Relaxed structures: Im-3m Nb(111) on R-3m PtTe(0001)

3 cells of Nb(111) on 4 of PtTe(0001), with [11-2] along [1-210]; the film is strained by −1.8% and −1.8% in the plane and +3.5% along its normal. The learned potential PET-MAD placed the film on the substrate, for up to three pairs of terminations. DFT then relaxed up to 6 Å on each side of the interface, with the rest of the substrate held and the rest of the film rigid, and the same atoms of each slab alone.

The interface (Nb39Pt16Te16), relaxed in r2SCAN+rVV10:
71
Lattice="7.92 0 0 -3.96 6.8589 0 0 0 38.4" pbc="T T F"
Te 1.974 3.427 7.205
Te 5.934 3.427 7.205
Te -0.006 6.856 7.205
Te 3.954 6.856 7.205
Pt -0.005 2.284 8.44
Pt 3.955 2.284 8.44
Pt -1.985 5.713 8.44
Pt 1.975 5.713 8.44
Pt 1.976 1.142 9.928
Pt 5.936 1.142 9.928
Pt -0.004 4.571 9.928
Pt 3.956 4.571 9.928
Te 3.956 0 11.181
Te 7.916 0 11.181
Te 1.976 3.43 11.181
Te 5.936 3.43 11.181
Te 0.075 2.21 13.946
Te 4.029 2.299 13.941
Te -1.92 5.688 13.881
Te 1.985 5.667 13.943
Pt 2.071 1.115 15.171
Pt 5.977 1.103 15.158
Pt 0.021 4.5 15.158
Pt 3.993 4.585 15.162
Pt 2.034 3.406 16.609
Pt 0.041 0.137 16.653
Pt 5.846 3.318 16.654
Pt 0.166 6.741 16.654
Te -1.958 5.688 17.686
Te 3.825 2.084 18.045
Te -0.011 2.525 18.052
Te 2.25 5.625 18.051
Nb 0.854 0.422 19.731
Nb 5.122 3.933 19.742
Nb -0.012 5.844 19.739
Nb -0.506 3.313 20.748
Nb 3.307 1.309 20.758
Nb 3.155 5.615 20.77
Nb 5.928 1.128 21.64
Nb 1.986 3.42 21.776
Nb -1.965 5.707 21.842
Nb 0.642 1.126 22.666
Nb 4.662 3.431 22.677
Nb 0.649 5.74 22.664
Nb 3.322 1.181 23.673
Nb -0.642 3.441 23.683
Nb 3.299 5.743 23.678
Nb 5.966 1.182 24.683
Nb 1.994 3.475 24.677
Nb -1.951 5.755 24.721
Nb 0.698 1.209 25.647
Nb 4.658 3.495 25.647
Nb 0.698 5.782 25.647
Nb 3.336 1.208 26.612
Nb -0.624 3.494 26.612
Nb 3.336 5.781 26.612
Nb 5.973 1.207 27.605
Nb 2.013 3.494 27.605
Nb -1.947 5.78 27.605
Nb 0.695 1.209 28.546
Nb 4.655 3.495 28.546
Nb 0.695 5.782 28.546
Nb 3.336 1.209 29.636
Nb -0.624 3.495 29.636
Nb 3.336 5.781 29.636
Nb 5.974 1.207 30.48
Nb 2.014 3.494 30.48
Nb -1.946 5.78 30.48
Nb 0.689 1.211 31.212
Nb 4.649 3.497 31.212
Nb 0.689 5.783 31.212

The strained slab of Im-3m Nb(111) alone (Nb39), relaxed in r2SCAN+rVV10:
39
Lattice="7.92 0 0 -3.96 6.8589 0 0 0 25.6" pbc="T T F"
Nb 0.622 1.108 7.318
Nb 4.581 3.396 7.318
Nb 0.62 5.681 7.317
Nb 3.256 1.097 7.982
Nb -0.704 3.384 7.982
Nb 3.255 5.67 7.982
Nb 5.887 1.084 8.837
Nb 1.927 3.37 8.837
Nb -2.033 5.657 8.837
Nb 0.61 1.09 9.941
Nb 4.57 3.376 9.941
Nb 0.61 5.662 9.941
Nb 3.262 1.11 10.83
Nb -0.698 3.396 10.829
Nb 3.262 5.682 10.829
Nb 5.908 1.119 11.832
Nb 1.948 3.405 11.832
Nb -2.012 5.692 11.832
Nb 0.65 1.157 12.799
Nb 4.61 3.443 12.799
Nb 0.65 5.73 12.799
Nb 3.288 1.156 13.765
Nb -0.672 3.443 13.765
Nb 3.288 5.729 13.765
Nb 5.925 1.156 14.758
Nb 1.965 3.442 14.758
Nb -1.995 5.728 14.758
Nb 0.646 1.157 15.699
Nb 4.606 3.443 15.699
Nb 0.646 5.73 15.699
Nb 3.288 1.157 16.789
Nb -0.672 3.443 16.789
Nb 3.288 5.729 16.789
Nb 5.926 1.156 17.633
Nb 1.966 3.442 17.633
Nb -1.994 5.728 17.633
Nb 0.64 1.159 18.365
Nb 4.6 3.445 18.365
Nb 0.64 5.732 18.365
